Relaxed structures from a DFT study of Si(OEt)4 adsorbed on bare NiAl(110)

They can include metastable forms and reference structures, such as a clean host or a free molecule. Learned potentials proposed many of the starting structures, and made any amorphous part.

A slab (Al32C8H20Ni32O4Si), relaxed in r2SCAN+rVV10 with the first 32 atoms held:
97
Lattice="11.4299 0 0 -5.7149 8.0822 0 0 0 30" pbc="T T F"
Al 1.429 0 5
Al 4.286 0 5
Al 7.144 0 5
Al 10.001 0 5
Ni 0 2.021 5
Ni 2.857 2.021 5
Ni 5.715 2.021 5
Ni 8.572 2.021 5
Al -1.429 4.041 5
Al 1.429 4.041 5
Al 4.286 4.041 5
Al 7.144 4.041 5
Ni -2.857 6.062 5
Ni 0 6.062 5
Ni 2.857 6.062 5
Ni 5.715 6.062 5
Ni 0 0 7.021
Ni 2.857 0 7.021
Ni 5.715 0 7.021
Ni 8.572 0 7.021
Al -1.429 2.021 7.021
Al 1.429 2.021 7.021
Al 4.286 2.021 7.021
Al 7.144 2.021 7.021
Ni -2.857 4.041 7.021
Ni 0 4.041 7.021
Ni 2.857 4.041 7.021
Ni 5.715 4.041 7.021
Al -4.286 6.062 7.021
Al -1.429 6.062 7.021
Al 1.429 6.062 7.021
Al 4.286 6.062 7.021
Al 1.414 0.004 9.017
Ni 0.006 2.034 9.002
Ni 8.566 2.013 9.037
Al -1.431 4.043 9.034
Al 1.428 4.048 9.023
Al 4.289 4.04 9.044
Al 7.146 4.021 9.024
Ni -2.879 6.048 9.002
Ni 2.848 6.068 9.046
Ni 5.727 6.052 8.998
Al -1.464 8.079 8.996
Al 4.319 8.08 8.993
Al 7.151 0.003 9.053
Ni 2.868 2.023 9.057
Ni 5.703 2.002 9.113
Ni 0.013 6.079 9.056
Ni 8.707 0 10.866
Ni 5.761 4.019 10.919
Ni 8.553 4.018 10.944
Ni 0.015 4.067 10.929
Ni 2.825 4.063 10.929
Ni -0.084 8.047 10.895
Ni -5.707 8.075 10.941
Ni -2.927 8.069 10.899
Al -1.391 2.041 11.103
Al 1.409 2.036 11.128
Al -1.465 6.043 11.091
Al 4.322 6.027 11.103
Al 7.137 6.044 11.142
Al 4.258 2.04 11.291
Al 7.186 1.972 11.323
Al 1.431 6.1 11.334
Si 5.854 0.182 13.088
O 4.555 1.639 13.071
O 1.366 6.782 13.091
O 7.081 1.397 13.307
H 4.889 4.315 13.626
H 0.96 4.19 13.808
H 8.803 0.418 13.922
H 8.877 2.179 13.858
H 3.056 2.674 14.006
H 2.904 5.766 13.985
C 8.251 1.333 14.156
C 4.096 2.396 14.208
C 1.889 6.085 14.247
H -1.824 6.248 14.2
H -2.499 7.875 14.197
C 4.933 3.628 14.474
H 5.978 3.367 14.635
C 1.042 4.896 14.638
O -0.454 7.761 14.55
C -1.768 7.228 14.697
H 0.04 5.209 14.927
H 4.114 1.726 15.069
H 1.953 6.798 15.069
H 4.557 4.142 15.363
H 1.502 4.381 15.486
C 7.887 1.424 15.621
H 7.159 0.661 15.901
H 7.466 2.4 15.864
H 8.789 1.284 16.221
C -2.082 7.087 16.168
H -3.081 6.669 16.3
H -1.362 6.425 16.654
H -2.043 8.057 16.667

A slab (Al32C8H20Ni32O4Si), relaxed in r2SCAN+rVV10 with the first 32 atoms held:
97
Lattice="11.4299 0 0 -5.7149 8.0822 0 0 0 30" pbc="T T F"
Al 1.429 0 5
Al 4.286 0 5
Al 7.144 0 5
Al 10.001 0 5
Ni 0 2.021 5
Ni 2.857 2.021 5
Ni 5.715 2.021 5
Ni 8.572 2.021 5
Al -1.429 4.041 5
Al 1.429 4.041 5
Al 4.286 4.041 5
Al 7.144 4.041 5
Ni -2.857 6.062 5
Ni 0 6.062 5
Ni 2.857 6.062 5
Ni 5.715 6.062 5
Ni 0 0 7.021
Ni 2.857 0 7.021
Ni 5.715 0 7.021
Ni 8.572 0 7.021
Al -1.429 2.021 7.021
Al 1.429 2.021 7.021
Al 4.286 2.021 7.021
Al 7.144 2.021 7.021
Ni -2.857 4.041 7.021
Ni 0 4.041 7.021
Ni 2.857 4.041 7.021
Ni 5.715 4.041 7.021
Al -4.286 6.062 7.021
Al -1.429 6.062 7.021
Al 1.429 6.062 7.021
Al 4.286 6.062 7.021
Al 4.293 0.006 9.024
Al 7.143 0.003 9.033
Ni -0.017 2.01 8.993
Ni 2.874 2.027 9.045
Ni 8.592 2.008 9.005
Al -1.414 4.045 9.012
Al 1.399 4.038 8.998
Al 7.177 4.037 8.996
Ni -0.004 6.076 8.999
Ni 2.862 6.055 9.05
Al -4.288 8.081 9.047
Al 4.279 8.064 9.018
Ni 5.7 2.04 9.059
Al 4.278 4.045 9.056
Ni 5.725 6.046 9.107
Ni -2.868 6.065 9.053
Ni 2.905 0.027 10.927
Ni 5.701 0.025 10.938
Ni -2.788 4.035 10.894
Ni -0.011 4.029 10.935
Ni 2.727 4.021 10.879
Ni 5.801 4.01 10.899
Ni 2.871 8.058 10.942
Ni 5.655 8.06 10.915
Al 1.381 1.975 11.081
Al 7.181 2.002 11.09
Al 10.003 2.002 11.146
Al -1.401 6.072 11.118
Al 1.385 6.074 11.108
Al 4.236 6.014 11.312
Al -4.268 6.095 11.286
Al 4.294 2.05 11.387
O 4.354 2.771 13.121
Si 5.632 4.279 13.073
O 6.88 5.792 13.099
O 4.341 5.437 13.247
H -2.876 6.854 13.582
H 1.826 1.575 13.736
H 2.212 7.066 13.853
H 6.559 1.801 14.015
H 8.797 2.923 14.066
H 1.934 3.297 14.123
C -3.518 6.101 14.056
H -2.912 5.206 14.218
H 4.662 7.267 14.152
C 3.802 2.232 14.342
H 4.145 1.196 14.441
C 2.292 2.304 14.403
C 4.164 6.322 14.387
O 6.276 3.804 14.517
C 2.696 6.526 14.67
C 6.813 2.514 14.811
H 2.187 5.572 14.81
C 8.313 2.588 14.987
H 8.708 1.599 15.231
H 4.233 2.81 15.161
H 4.67 5.859 15.236
H -4.661 7.53 15.197
H 1.959 2.082 15.421
C -4.049 6.642 15.362
H 2.583 7.116 15.583
H 6.339 2.157 15.731
H 8.577 3.277 15.792
H 6.795 5.893 15.894
H -3.203 6.927 15.993

A slab (Al32C8H20Ni32O4Si), relaxed in r2SCAN+rVV10 with the first 32 atoms held:
97
Lattice="11.4299 0 0 -5.7149 8.0822 0 0 0 30" pbc="T T F"
Al 1.429 0 5
Al 4.286 0 5
Al 7.144 0 5
Al 10.001 0 5
Ni 0 2.021 5
Ni 2.857 2.021 5
Ni 5.715 2.021 5
Ni 8.572 2.021 5
Al -1.429 4.041 5
Al 1.429 4.041 5
Al 4.286 4.041 5
Al 7.144 4.041 5
Ni -2.857 6.062 5
Ni 0 6.062 5
Ni 2.857 6.062 5
Ni 5.715 6.062 5
Ni 0 0 7.021
Ni 2.857 0 7.021
Ni 5.715 0 7.021
Ni 8.572 0 7.021
Al -1.429 2.021 7.021
Al 1.429 2.021 7.021
Al 4.286 2.021 7.021
Al 7.144 2.021 7.021
Ni -2.857 4.041 7.021
Ni 0 4.041 7.021
Ni 2.857 4.041 7.021
Ni 5.715 4.041 7.021
Al -4.286 6.062 7.021
Al -1.429 6.062 7.021
Al 1.429 6.062 7.021
Al 4.286 6.062 7.021
Al 1.436 0.02 9.02
Al 10.001 0.002 9.041
Ni 5.719 2.006 9.004
Al -1.464 4.047 8.995
Al 4.318 4.043 8.998
Al 7.13 4.039 9.01
Ni -2.876 6.076 9.005
Ni 2.84 6.054 9.048
Ni 5.734 6.073 8.99
Al -1.426 8.08 9.033
Al 1.422 8.076 9.026
Ni -0.015 2.038 9.105
Ni 2.858 2.028 9.051
Ni 8.581 2.018 9.051
Al 1.437 4.038 9.06
Ni 0.014 6.043 9.059
Ni 0.048 0.025 10.909
Ni 2.849 0.024 10.941
Ni 8.5 4.049 10.893
Ni -0.096 4.078 10.9
Ni 3.001 4.06 10.88
Ni 5.73 4.053 10.934
Ni 0.016 8.055 10.942
Ni 2.817 8.057 10.928
Al 4.332 2.004 11.126
Al 7.119 2.009 11.119
Al -4.288 6.084 11.144
Al -1.467 6.082 11.095
Al 4.339 6.109 11.075
Al 9.976 1.991 11.291
Al 1.473 2.071 11.274
Al 1.426 6.03 11.38
O -1.161 2.312 13.112
Si 0.091 3.773 13.071
O 1.432 5.278 13.095
O 1.387 2.606 13.199
H 8.512 1.388 13.602
H 4.055 6.314 13.714
H 2.429 0.983 13.842
H -0.702 6.302 14.01
C 9.235 2.057 14.085
H 3.811 4.6 14.065
H -2.998 5.304 14.098
C 1.635 1.623 14.237
H 0.737 1.013 14.348
H 8.727 2.998 14.303
C 2.028 5.8 14.3
C 3.528 5.611 14.365
H 1.767 6.862 14.38
O -0.513 4.291 14.518
C -0.982 5.607 14.812
C -2.481 5.613 15.011
H 10.206 0.438 15.129
H 1.558 5.275 15.133
C 9.761 1.411 15.344
H -2.815 6.624 15.259
H 2.965 2.856 15.399
H 3.874 5.786 15.388
C 2.048 2.281 15.531
H -0.478 5.943 15.725
H -0.932 2.046 15.836
H -2.77 4.943 15.823
H 1.267 2.946 15.903
H 8.93 1.255 16.037
H 2.231 1.512 16.285

A slab (Al32C8H20Ni32O4Si), relaxed in r2SCAN+rVV10 with the first 32 atoms held:
97
Lattice="11.4299 0 0 -5.7149 8.0822 0 0 0 30" pbc="T T F"
Al 1.429 0 5
Al 4.286 0 5
Al 7.144 0 5
Al 10.001 0 5
Ni 0 2.021 5
Ni 2.857 2.021 5
Ni 5.715 2.021 5
Ni 8.572 2.021 5
Al -1.429 4.041 5
Al 1.429 4.041 5
Al 4.286 4.041 5
Al 7.144 4.041 5
Ni -2.857 6.062 5
Ni 0 6.062 5
Ni 2.857 6.062 5
Ni 5.715 6.062 5
Ni 0 0 7.021
Ni 2.857 0 7.021
Ni 5.715 0 7.021
Ni 8.572 0 7.021
Al -1.429 2.021 7.021
Al 1.429 2.021 7.021
Al 4.286 2.021 7.021
Al 7.144 2.021 7.021
Ni -2.857 4.041 7.021
Ni 0 4.041 7.021
Ni 2.857 4.041 7.021
Ni 5.715 4.041 7.021
Al -4.286 6.062 7.021
Al -1.429 6.062 7.021
Al 1.429 6.062 7.021
Al 4.286 6.062 7.021
Al 1.432 -0.001 9.04
Al 4.285 0 9.037
Al 7.14 0.001 9.036
Al 10.002 0.001 9.034
Ni 0.028 2.02 9.034
Ni 5.686 2.022 9.034
Ni 8.573 2.019 8.995
Al -1.427 4.039 9.034
Al 1.428 4.043 9.035
Al 4.282 4.042 9.037
Al 7.146 4.039 9.032
Ni -2.855 6.06 9.008
Ni -0.001 6.062 9.008
Ni 2.855 6.066 9.005
Ni 5.716 6.062 9.002
Ni 2.856 2.022 9.071
Ni 0.002 0.002 10.935
Ni 2.863 0.004 10.936
Ni 5.707 0.006 10.941
Ni -2.856 4.045 10.944
Ni 0.005 4.035 10.935
Ni 2.849 4.038 10.928
Ni 5.716 4.035 10.929
Ni 2.858 8.073 10.942
Al 7.159 2.014 11.078
Al 9.988 2.019 11.079
Al -4.286 6.063 11.123
Al -1.426 6.062 11.128
Al 1.425 6.059 11.129
Al 4.287 6.054 11.119
Al 1.426 2.016 11.333
Al 4.284 2.02 11.324
H 5.954 3.215 13.395
O 1.516 2.018 13.486
O 4.187 2.18 13.486
H -0.403 2.739 13.532
H 10.991 0.186 13.687
H 6.481 0.781 13.854
H -3.443 7.475 13.949
H 3.363 4.704 14.005
C 0.233 2.163 14.21
C 5.424 2.633 14.155
H -0.999 7.137 14.203
H 0.926 4.99 14.291
Si 2.855 2.049 14.472
C -0.369 0.83 14.567
C 6.244 1.477 14.663
H -1.876 5.677 14.655
H 1.767 6.456 14.779
H 10.047 0.995 14.94
C -1.689 6.716 14.937
C -2.994 7.472 14.95
H 5.14 3.308 14.963
C 2.936 4.682 15.016
C 1.611 5.404 15.034
H 7.184 1.87 15.06
H 0.422 2.775 15.093
H 0.205 0.325 15.344
O 2.905 0.744 15.413
H 5.728 0.94 15.459
O 2.794 3.318 15.467
H -3.704 7.006 15.638
H 3.648 5.158 15.696
H -1.218 6.733 15.922
H 1.15 5.348 16.021

The free adsorbate (C8H20O4Si), relaxed in r2SCAN+rVV10:
33
C8H20O4Si
Si -0.041 0.373 -0.525
C 0.419 -3.321 -1.128
C 1.147 -2.052 -0.748
O 0.507 -0.924 -1.335
H -0.599 -3.317 -0.734
H 0.94 -4.193 -0.728
H 0.365 -3.415 -2.213
H 2.178 -2.082 -1.116
H 1.186 -1.946 0.343
C 2.283 1.188 1.894
C 2.369 1.212 0.383
O 1.103 1.483 -0.216
H 3.274 1.024 2.324
H 1.897 2.138 2.266
H 1.617 0.395 2.234
H 3.045 2.002 0.049
H 2.765 0.263 0.001
C -1.066 3.387 -2.056
C -1.735 2.315 -1.226
O -1.157 1.034 -1.492
H -1.544 4.354 -1.882
H -0.011 3.467 -1.795
H -1.146 3.148 -3.117
H -1.658 2.553 -0.157
H -2.797 2.239 -1.472
C -1.593 -1.955 2.099
C -1.803 -0.927 1.012
O -0.656 -0.08 0.923
H -1.393 -1.463 3.052
H -2.482 -2.579 2.211
H -0.747 -2.602 1.863
H -1.994 -1.418 0.049
H -2.673 -0.303 1.237

A slab (Al32C8H20Ni32O4Si), relaxed in rev-vdW-DF2 with the first 32 atoms held:
97
Lattice="11.5225 0 0 -5.7612 8.1476 0 0 0 30.243" pbc="T T F"
Al 1.441 0 5.041
Al 4.321 0 5.041
Al 7.202 0 5.041
Al 10.082 0 5.041
Ni 0 2.037 5.041
Ni 2.88 2.037 5.041
Ni 5.761 2.037 5.041
Ni 8.641 2.037 5.041
Al -1.441 4.074 5.041
Al 1.441 4.074 5.041
Al 4.321 4.074 5.041
Al 7.202 4.074 5.041
Ni -2.88 6.111 5.041
Ni 0 6.111 5.041
Ni 2.88 6.111 5.041
Ni 5.761 6.111 5.041
Ni 0 0 7.078
Ni 2.88 0 7.078
Ni 5.761 0 7.078
Ni 8.641 0 7.078
Al -1.441 2.037 7.078
Al 1.441 2.037 7.078
Al 4.321 2.037 7.078
Al 7.202 2.037 7.078
Ni -2.88 4.074 7.078
Ni 0 4.074 7.078
Ni 2.88 4.074 7.078
Ni 5.761 4.074 7.078
Al -4.321 6.111 7.078
Al -1.441 6.111 7.078
Al 1.441 6.111 7.078
Al 4.321 6.111 7.078
Al 1.424 0.004 9.09
Al 7.207 0.004 9.129
Ni 2.887 2.041 9.127
Ni 8.641 2.029 9.101
Ni 0.007 2.053 9.071
Al -1.442 4.077 9.109
Al 1.439 4.084 9.097
Al 4.324 4.072 9.118
Al 7.206 4.051 9.098
Ni -2.903 6.097 9.071
Ni 0.013 6.131 9.131
Ni 2.875 6.118 9.113
Ni 5.774 6.098 9.068
Al -1.475 8.146 9.074
Al 4.359 8.144 9.065
Ni 5.748 2.018 9.191
Ni 8.778 0.001 10.948
Ni 0.015 4.101 11.02
Ni 2.845 4.097 11.019
Ni 5.811 4.054 11.008
Ni 8.623 4.051 11.038
Ni -5.752 8.141 11.036
Ni -2.956 8.133 10.989
Ni -0.081 8.112 10.992
Al -1.402 2.058 11.201
Al 1.422 2.053 11.23
Al -1.477 6.093 11.189
Al 4.354 6.076 11.206
Al 7.195 6.094 11.246
Al 7.248 1.991 11.418
Al 4.292 2.059 11.381
Al 1.448 6.15 11.435
Si 5.905 0.183 13.202
O 4.593 1.669 13.174
O 1.365 6.812 13.212
O 7.147 1.404 13.427
H 5.005 4.334 13.748
H 8.969 2.175 13.949
H 0.978 4.203 13.917
H 8.878 0.403 14.027
H 3.081 2.747 14.066
H 2.93 5.803 14.098
C 8.333 1.331 14.264
C 4.114 2.436 14.304
H -1.761 6.28 14.297
H -2.507 7.891 14.321
C 1.904 6.111 14.366
C 4.978 3.648 14.608
O -0.449 7.855 14.69
H 6.01 3.354 14.834
C 1.069 4.907 14.759
C -1.746 7.259 14.817
H 0.06 5.208 15.07
H 4.082 1.758 15.169
H 1.964 6.827 15.198
H 4.566 4.187 15.477
H 1.55 4.383 15.601
C 7.994 1.437 15.739
H 7.267 0.671 16.044
H 7.575 2.423 15.983
H 8.915 1.302 16.328
C -2.066 7.077 16.288
H -3.057 6.613 16.403
H -1.319 6.432 16.773
H -2.073 8.046 16.808

A slab (Al32C8H20Ni32O4Si), relaxed in vdW-DF2 with the first 32 atoms held:
97
Lattice="11.7522 0 0 -5.8761 8.3101 0 0 0 30.846" pbc="T T F"
Al 1.469 0 5.141
Al 4.407 0 5.141
Al 7.346 0 5.141
Al 10.283 0 5.141
Ni 0 2.078 5.141
Ni 2.938 2.078 5.141
Ni 5.876 2.078 5.141
Ni 8.814 2.078 5.141
Al -1.469 4.155 5.141
Al 1.469 4.155 5.141
Al 4.407 4.155 5.141
Al 7.346 4.155 5.141
Ni -2.938 6.233 5.141
Ni 0 6.233 5.141
Ni 2.938 6.233 5.141
Ni 5.876 6.233 5.141
Ni 0 0 7.219
Ni 2.938 0 7.219
Ni 5.876 0 7.219
Ni 8.814 0 7.219
Al -1.469 2.078 7.219
Al 1.469 2.078 7.219
Al 4.407 2.078 7.219
Al 7.346 2.078 7.219
Ni -2.938 4.155 7.219
Ni 0 4.155 7.219
Ni 2.938 4.155 7.219
Ni 5.876 4.155 7.219
Al -4.407 6.233 7.219
Al -1.469 6.233 7.219
Al 1.469 6.233 7.219
Al 4.407 6.233 7.219
Ni -0.003 2.097 9.222
Ni -2.961 6.217 9.234
Ni 5.896 6.222 9.236
Al 4.454 8.304 9.242
Al 1.456 0.01 9.273
Al 4.383 0.002 9.288
Al 7.331 0.006 9.34
Ni 2.958 2.092 9.325
Ni 8.804 2.063 9.271
Al 7.354 4.133 9.28
Al -1.477 4.16 9.294
Al 1.452 4.168 9.261
Al 4.421 4.157 9.314
Ni 2.933 6.249 9.261
Ni 0.006 6.264 9.316
Ni 5.859 2.055 9.41
Ni 5.963 4.141 11.244
Ni 2.861 4.197 11.202
Ni -3.032 8.292 11.222
Ni 3.096 8.302 11.157
Ni 8.8 4.131 11.275
Ni 0.008 4.189 11.25
Ni -5.864 8.297 11.266
Ni -0.09 8.285 11.315
Al -1.423 2.098 11.409
Al 1.419 2.092 11.422
Al -1.522 6.21 11.407
Al 4.45 6.185 11.428
Al 7.339 6.216 11.494
Al 4.359 2.117 11.684
Al 7.409 2.054 11.672
Al 1.509 6.229 11.653
O 4.364 2.099 13.46
Si 0.436 8.3 13.485
O 7.417 1.353 13.633
O 1.493 6.861 13.558
H 3.109 3.687 13.916
H 9.159 2.308 14.193
C 3.653 2.881 14.422
H 0.86 4.371 14.484
H 2.977 5.799 14.531
H -2.342 8.297 14.52
C 8.513 1.543 14.625
H 9.078 0.61 14.675
C 1.996 6.196 14.793
H 2.897 2.248 14.914
H -1.759 6.668 14.9
H 5.344 4.117 14.985
O -0.307 8.178 14.971
C -1.681 7.727 15.176
C 1.044 5.103 15.273
C 4.607 3.468 15.468
H 0.091 5.528 15.587
H 2.119 6.97 15.551
H 7.479 2.939 15.915
C 7.992 1.98 15.989
H 5.138 2.67 15.988
H 1.489 4.585 16.128
H 4.053 4.055 16.21
H 7.304 1.247 16.41
C -2.047 7.926 16.643
H 8.843 2.095 16.667
H -3.071 7.586 16.819
H 3.896 0.671 16.917
H -1.376 7.358 17.293
